Relaxed structures from a DFT study of Al in place of Hf paired with a vacancy of O at the 180° domain wall on (110) in polar orthorhombic (Pca21) Hf0.5Zr0.5O2

They can include metastable forms and reference structures, such as a clean host or a free molecule. Learned potentials proposed many of the starting structures, and made any amorphous part.

The defect with the wall at one place (AlHf35O143Zr36, charge +1), relaxed in r2SCAN+rVV10:
215
Lattice="10.1258 0 0 5.0629 7.2776 0 0.0004 -2.2373 32.5797" pbc="T T T"
O 2.251 2.005 0.043
O 7.315 2.005 0.043
Zr 7.702 3.933 0.727
Zr 12.765 3.932 0.728
Zr 2.452 0.145 0.841
Zr 7.515 0.145 0.84
O 4.618 2.895 1.031
O 9.681 2.896 1.031
O 6.343 5.62 1.024
O 11.406 5.62 1.024
O 8.884 5.66 1.116
O 13.947 5.66 1.116
O 3.784 0.581 2.46
O 8.847 0.581 2.46
O 7.026 3.275 2.53
O 12.089 3.275 2.531
O 1.243 0.613 2.637
O 6.306 0.612 2.637
Hf 5.067 6.098 2.752
Hf 10.13 6.098 2.751
Hf 5.095 2.32 2.907
Hf 10.158 2.32 2.907
O 4.462 4.26 3.409
O 9.524 4.26 3.408
O 6.952 5.761 3.765
O 12.014 5.761 3.766
Zr 2.552 0.467 4.331
Zr 7.615 0.467 4.33
Zr 7.628 3.981 4.456
Zr 12.692 3.981 4.458
O 3.831 2.133 4.635
O 8.894 2.132 4.634
O 6.347 2.261 4.727
O 11.41 2.262 4.729
O 9.465 6.664 4.665
O 14.527 6.664 4.665
O 3.826 4.326 6.14
O 8.89 4.324 6.138
O 1.862 -0.128 6.152
O 6.926 -0.13 6.153
O 6.343 4.446 6.247
O 11.406 4.443 6.249
Hf 5.081 2.613 6.384
Hf 10.144 2.612 6.383
Hf 5.081 6.123 6.512
Hf 10.146 6.121 6.51
O 4.408 0.793 7.012
O 9.471 0.793 7.012
O 6.923 2.298 7.436
O 11.981 2.298 7.444
Zr 7.611 4.265 7.966
Zr 12.676 4.263 7.972
Zr 2.552 0.509 8.085
Zr 7.615 0.507 8.083
O 8.89 5.942 8.237
O 13.954 5.942 8.243
O 4.394 3.18 8.322
O 9.458 3.177 8.324
O 6.341 6.074 8.357
O 11.406 6.064 8.359
O 3.813 0.843 9.771
O 8.879 0.841 9.775
O 6.912 3.683 9.794
O 11.983 3.681 9.811
O 1.268 0.978 9.897
O 6.331 0.966 9.873
Hf 5.08 6.416 10.012
Hf 10.135 6.412 10.005
Hf 5.073 2.646 10.154
Hf 10.142 2.658 10.152
O 9.456 4.604 10.641
O 4.396 4.607 10.652
O 6.918 6.109 11.069
O 11.954 6.102 11.099
Zr 2.546 0.796 11.597
Zr 7.601 0.801 11.582
Zr 7.601 4.305 11.713
Zr 12.685 4.316 11.732
O 3.822 2.467 11.879
O 8.893 2.465 11.887
O 4.385 -0.287 11.95
O 9.436 -0.301 11.965
O 6.337 2.58 11.986
O 11.406 2.607 12.032
O 1.831 0.21 13.438
O 6.92 0.223 13.433
O 8.902 4.649 13.393
O 13.941 4.611 13.441
O 6.332 4.791 13.462
O 11.422 4.771 13.565
Hf 5.088 2.93 13.683
Hf 10.142 2.957 13.662
Hf 5.093 -0.823 13.752
Hf 10.128 -0.844 13.773
O 4.399 1.122 14.294
O 9.499 1.148 14.34
O 6.994 2.665 14.629
O 11.96 2.641 14.811
Zr 7.605 4.616 15.19
Zr 2.498 0.782 15.338
Zr 7.599 0.86 15.32
Zr 12.689 4.57 15.269
O 3.807 -0.986 15.452
O 8.838 -0.999 15.459
O 6.334 -0.864 15.649
O 4.511 3.502 15.641
O 1.225 -0.982 15.655
O 9.478 3.591 15.657
O 6.24 1.419 16.922
O 11.336 1.105 17.024
O 7.038 4.059 17.05
Hf 5.016 -0.288 17.139
O 3.716 1.236 17.085
O 11.806 4.186 17.136
O 8.833 1.185 17.152
Al 5.437 3.133 17.219
Hf 9.951 -0.677 17.284
Hf 10.237 2.764 17.326
O 4.678 4.657 17.932
O 3.396 -1.064 18.199
O 8.051 -0.857 18.23
Zr 2.562 1.023 18.84
Zr 7.497 1.096 18.843
O 8.924 3.071 18.941
Zr 12.853 4.469 18.941
Zr 7.534 4.626 19.016
O 0.812 -0.338 19.089
O 5.71 -0.068 19.061
O 11.378 2.674 19.146
O 6.282 2.809 19.106
O 3.743 2.694 19.28
O 8.42 0.525 20.541
O 11.427 4.898 20.486
O 3.237 0.347 20.622
O 6.345 4.878 20.653
O 8.902 4.984 20.748
Hf 5.086 3.14 20.843
Hf 10.166 3.174 20.832
O 13.982 5 20.757
Hf 5.098 -0.629 20.97
Hf 10.184 -0.596 21.017
O 5.825 1.317 21.383
O 10.876 1.333 21.422
O 8.325 2.837 21.836
O 3.266 2.826 21.927
Zr 7.638 4.798 22.477
Zr 12.698 4.8 22.452
Zr 2.584 1.041 22.574
Zr 7.64 1.062 22.558
O 1.304 -0.792 22.722
O 6.377 -0.789 22.657
O 10.852 3.726 22.727
O 3.871 -0.66 22.817
O 8.912 -0.629 22.794
O 5.82 3.674 22.78
O 6.376 1.369 24.216
O 11.434 1.395 24.221
O 13.43 4.247 24.241
O 8.916 1.525 24.329
O 8.365 4.217 24.251
O 3.858 1.513 24.353
Hf 5.12 -0.327 24.492
Hf 10.176 -0.322 24.498
Hf 5.125 3.182 24.624
Hf 10.195 3.184 24.619
O 5.814 5.142 25.085
O 10.889 5.139 25.061
O 3.281 -0.637 25.521
O 8.343 -0.628 25.519
Zr 2.596 1.327 26.086
Zr 7.659 1.327 26.08
Zr 7.66 4.846 26.205
Zr 12.727 4.849 26.202
O 6.388 3.008 26.328
O 11.451 3.015 26.326
O 5.808 0.25 26.414
O 10.867 0.256 26.411
O 3.867 3.133 26.445
O 8.94 3.127 26.438
O 3.297 0.741 27.905
O 8.36 0.743 27.903
O 6.384 5.191 27.854
O 11.447 5.19 27.851
O 8.933 5.326 27.941
O 13.995 5.328 27.941
Hf 5.117 3.48 28.129
Hf 10.181 3.48 28.127
Hf 5.138 -0.29 28.261
Hf 10.2 -0.289 28.262
O 5.787 1.68 28.762
O 10.853 1.68 28.759
O 8.297 3.181 29.115
O 13.36 3.181 29.118
Zr 7.663 5.133 29.683
Zr 12.726 5.133 29.683
Zr 2.632 1.362 29.837
Zr 7.694 1.363 29.835
O 1.376 -0.433 29.936
O 6.439 -0.433 29.935
O 5.706 4.138 30.039
O 10.769 4.138 30.038
O 3.927 -0.406 30.129
O 8.99 -0.405 30.128
O 3.894 1.799 31.461
O 8.957 1.799 31.459
O 8.144 4.503 31.535
O 13.207 4.504 31.535
O 6.406 1.848 31.557
O 11.469 1.847 31.557
Hf 5.256 0.044 31.74
Hf 10.319 0.044 31.74
Hf 5.056 3.523 31.868
Hf 10.119 3.523 31.868
O 0.36 -1.829 32.485
O 5.423 -1.83 32.485

The defect with the wall at one place (AlHf35O143Zr36, charge +1), relaxed in r2SCAN+rVV10:
215
Lattice="10.1258 0 0 5.0629 7.2776 0 0.0004 -2.2373 32.5797" pbc="T T T"
O 2.268 2.008 0.036
O 7.33 2.008 0.037
Zr 7.718 3.932 0.723
Zr 12.782 3.932 0.722
Zr 2.468 0.146 0.833
Zr 7.531 0.146 0.834
O 4.632 2.893 1.026
O 9.695 2.892 1.026
O 6.359 5.621 1.018
O 11.422 5.621 1.018
O 8.9 5.658 1.109
O 13.964 5.658 1.11
O 3.801 0.572 2.457
O 8.864 0.572 2.458
O 7.039 3.265 2.526
O 12.102 3.265 2.524
O 1.259 0.6 2.634
O 6.322 0.6 2.635
Hf 5.083 6.086 2.746
Hf 10.146 6.086 2.746
Hf 5.111 2.308 2.9
Hf 10.173 2.307 2.899
O 4.474 4.246 3.403
O 9.538 4.246 3.403
O 6.964 5.745 3.765
O 12.028 5.745 3.763
Zr 2.568 0.449 4.326
Zr 7.63 0.449 4.328
Zr 12.708 3.963 4.448
Zr 7.645 3.964 4.452
O 3.849 2.114 4.63
O 8.912 2.114 4.63
O 6.365 2.243 4.724
O 11.428 2.241 4.721
O 9.477 6.642 4.661
O 14.541 6.643 4.663
O 1.876 -0.155 6.149
O 6.94 -0.155 6.149
O 3.844 4.298 6.137
O 8.907 4.297 6.138
O 6.36 4.415 6.248
O 11.423 4.415 6.241
Hf 5.098 2.583 6.38
Hf 10.159 2.582 6.377
Hf 5.1 6.094 6.505
Hf 10.161 6.094 6.503
O 4.422 0.762 7.005
O 9.484 0.762 7.008
O 6.932 2.264 7.442
O 11.997 2.267 7.436
Zr 7.628 4.229 7.968
Zr 12.694 4.231 7.956
Zr 2.569 0.475 8.077
Zr 7.632 0.473 8.083
O 8.908 5.907 8.233
O 13.972 5.906 8.236
O 4.407 3.14 8.321
O 9.468 3.136 8.318
O 6.362 6.033 8.357
O 11.424 6.029 8.35
O 3.837 0.799 9.766
O 8.897 0.794 9.773
O 6.93 3.642 9.803
O 11.989 3.636 9.794
O 1.288 0.927 9.881
O 6.352 0.926 9.889
Hf 5.094 6.37 10.008
Hf 10.155 6.366 10.001
Hf 5.1 2.604 10.15
Hf 10.147 2.601 10.145
O 4.409 4.557 10.643
O 9.469 4.554 10.634
O 6.909 6.057 11.099
O 11.987 6.056 11.066
Zr 7.623 0.74 11.602
Zr 2.568 0.753 11.581
Zr 7.625 4.261 11.727
Zr 12.688 4.253 11.678
O 4.386 -0.366 11.946
O 3.849 2.419 11.881
O 8.906 2.411 11.867
O 9.45 -0.36 11.959
O 6.359 2.541 12.012
O 11.426 2.538 12.01
O 6.916 0.134 13.438
O 1.848 0.231 13.428
O 3.862 4.566 13.434
O 8.914 4.554 13.4
O 6.359 4.734 13.547
O 11.455 4.703 13.465
Hf 5.133 2.843 13.706
Hf 10.155 2.884 13.663
Hf 5.09 -0.927 13.75
Hf 10.201 -0.823 13.771
O 4.428 1.042 14.271
O 9.447 1.095 14.285
O 6.955 2.567 14.691
O 11.951 2.671 14.901
Zr 12.83 4.559 15.097
Zr 7.614 4.538 15.264
Zr 2.566 0.788 15.367
Zr 7.545 0.753 15.354
O 8.909 6.172 15.433
O 8.931 -1.032 15.476
O 1.31 -0.915 15.638
O 9.46 3.446 15.614
O 11.438 6.191 15.633
O 4.39 3.354 15.709
O 3.691 0.865 17.025
O 8.78 1.081 17.04
O 6.181 1.284 17.094
O 11.335 1.294 17.128
O 6.86 3.934 17.067
Hf 5.051 -0.644 17.252
Hf 10.139 -0.619 17.295
Hf 9.932 2.778 17.447
Al 5.212 3.084 17.418
O 4.379 4.839 17.835
O 9.454 4.811 17.886
O 6.968 -1.023 18.208
O 1.834 -0.91 18.327
Zr 7.462 1.029 18.815
Zr 2.6 1.084 18.787
O 3.816 2.771 18.934
Zr 7.547 4.56 18.991
O 8.771 2.685 19.138
O 11.366 2.987 19.055
Zr 12.785 4.603 19.13
O 4.528 0.006 19.2
O 9.469 -0.004 19.19
O 6.243 2.821 19.232
O 6.328 4.98 20.632
O 7.087 0.42 20.681
O 2.052 0.469 20.65
O 8.877 5.012 20.705
O 11.405 5.001 20.654
O 13.974 5.019 20.737
Hf 4.981 3.192 20.881
Hf 10.033 3.25 20.879
Hf 5.15 -0.587 21.035
Hf 10.257 -0.536 20.994
O 4.763 1.346 21.635
O 9.87 1.371 21.604
O 13.001 2.955 21.683
O 7.982 2.944 21.778
Zr 7.573 4.862 22.477
Zr 12.638 4.869 22.502
Zr 2.699 1.095 22.564
Zr 7.777 1.082 22.578
O 3.866 -0.722 22.747
O 8.948 -0.711 22.722
O 5.606 3.797 22.749
O 1.342 -0.663 22.827
O 10.664 3.817 22.754
O 6.403 -0.679 22.853
O 6.443 1.504 24.19
O 11.504 1.513 24.187
O 13.331 4.177 24.25
O 8.271 4.195 24.257
O 3.915 1.531 24.355
O 8.982 1.528 24.355
Hf 5.152 -0.261 24.495
Hf 10.225 -0.261 24.486
Hf 5.143 3.225 24.644
Hf 10.197 3.233 24.646
O 5.774 5.172 25.107
O 10.836 5.173 25.12
O 3.268 -0.601 25.486
O 8.334 -0.609 25.472
Zr 2.616 1.374 26.072
Zr 7.68 1.37 26.073
Zr 7.668 4.885 26.195
Zr 12.73 4.885 26.201
O 5.824 0.301 26.394
O 10.885 0.302 26.39
O 6.403 3.043 26.362
O 11.465 3.046 26.363
O 3.886 3.161 26.441
O 8.948 3.156 26.442
O 3.309 0.763 27.893
O 8.37 0.759 27.891
O 6.398 5.231 27.854
O 11.463 5.231 27.856
O 8.948 5.351 27.932
O 14.011 5.352 27.932
Hf 5.137 3.509 28.125
Hf 10.2 3.509 28.126
Hf 5.154 -0.262 28.254
Hf 10.218 -0.262 28.251
O 5.796 1.7 28.763
O 10.859 1.699 28.761
O 8.31 3.202 29.112
O 13.373 3.203 29.112
Zr 7.681 5.154 29.676
Zr 12.745 5.155 29.677
Zr 2.646 1.383 29.827
Zr 7.709 1.382 29.827
O 1.392 -0.413 29.931
O 6.455 -0.413 29.932
O 5.726 4.155 30.036
O 10.789 4.155 30.037
O 3.945 -0.389 30.116
O 9.008 -0.389 30.116
O 3.91 1.806 31.456
O 8.972 1.806 31.456
O 8.163 4.515 31.53
O 13.227 4.515 31.531
O 6.422 1.854 31.554
O 11.485 1.854 31.553
Hf 5.273 0.05 31.733
Hf 10.336 0.05 31.732
Hf 5.072 3.53 31.861
Hf 10.134 3.53 31.861
O 0.379 -1.824 32.481
O 5.441 -1.824 32.482
